Relaxed structures: P4/nmm AcOCl(001) on P4/nmm AgLaOS(001)

1 cell of AcOCl(001) on 1 of AgLaOS(001), with [010] along [100]; the film is strained by −4.4% and −4.4% in the plane and +5.7% along its normal. The learned potential PET-MAD placed the film on the substrate, for up to three pairs of terminations. DFT then relaxed up to 6 Å on each side of the interface, with the rest of the substrate held and the rest of the film rigid, and the same atoms of each slab alone.

The interface (6 Ac, 4 Ag, 6 Cl, 4 La, 10 O and 4 S atoms), relaxed in r2SCAN+rVV10:
34
Lattice="4.0521 0 0 0 4.0521 0 0 0 53.76" pbc="T T F"
Ag 0.002 4.048 7.213
S 4.042 2.021 8.416
La 2.024 4.052 10.066
O 2.026 2.026 11.282
O 4.051 4.051 11.256
La 0 2.026 12.511
S 2.026 0 14.047
Ag 0 0 15.785
Ag 2.026 2.026 15.785
S 0 2.026 17.523
La 2.026 0 19.058
O 2.026 2.024 20.305
O 0 4.051 20.279
La 0 2.026 21.52
S 2.025 4.042 23.134
Ag 2.029 2.023 24.393
Cl 0.001 1.896 26.383
Ac 2.027 3.921 27.768
O 2.027 1.895 29.118
O 0.001 3.921 29.12
Ac 0.001 1.895 30.463
Cl 2.028 3.919 31.876
Cl 0.001 1.891 33.838
Ac 2.026 3.917 35.252
O 2.026 1.892 36.603
O 0.001 3.917 36.605
Ac 0.001 1.89 37.958
Cl 2.028 3.919 39.37
Cl 0.001 1.891 41.332
Ac 2.026 3.916 42.7
O 2.03 1.893 44.047
O 0.005 3.917 44.048
Ac 0 1.891 45.378
Cl 2.022 3.922 46.821

The strained slab of P4/nmm AcOCl(001) alone (6 Ac, 6 Cl and 6 O atoms), relaxed in r2SCAN+rVV10:
18
Lattice="4.0521 0 0 0 4.0521 0 0 0 33.6" pbc="T T F"
Cl 0.005 1.853 6.494
Ac 2.031 3.879 7.964
O 2.031 1.853 9.313
O 0.005 3.879 9.313
Ac 0.005 1.853 10.661
Cl 2.031 3.879 12.072
Cl 0.004 1.85 14.033
Ac 2.029 3.876 15.448
O 2.029 1.851 16.798
O 0.004 3.876 16.801
Ac 0.004 1.849 18.154
Cl 2.031 3.879 19.566
Cl 0.004 1.85 21.527
Ac 2.029 3.876 22.896
O 2.033 1.853 24.243
O 0.008 3.877 24.244
Ac 0.003 1.85 25.574
Cl 2.025 3.881 27.016
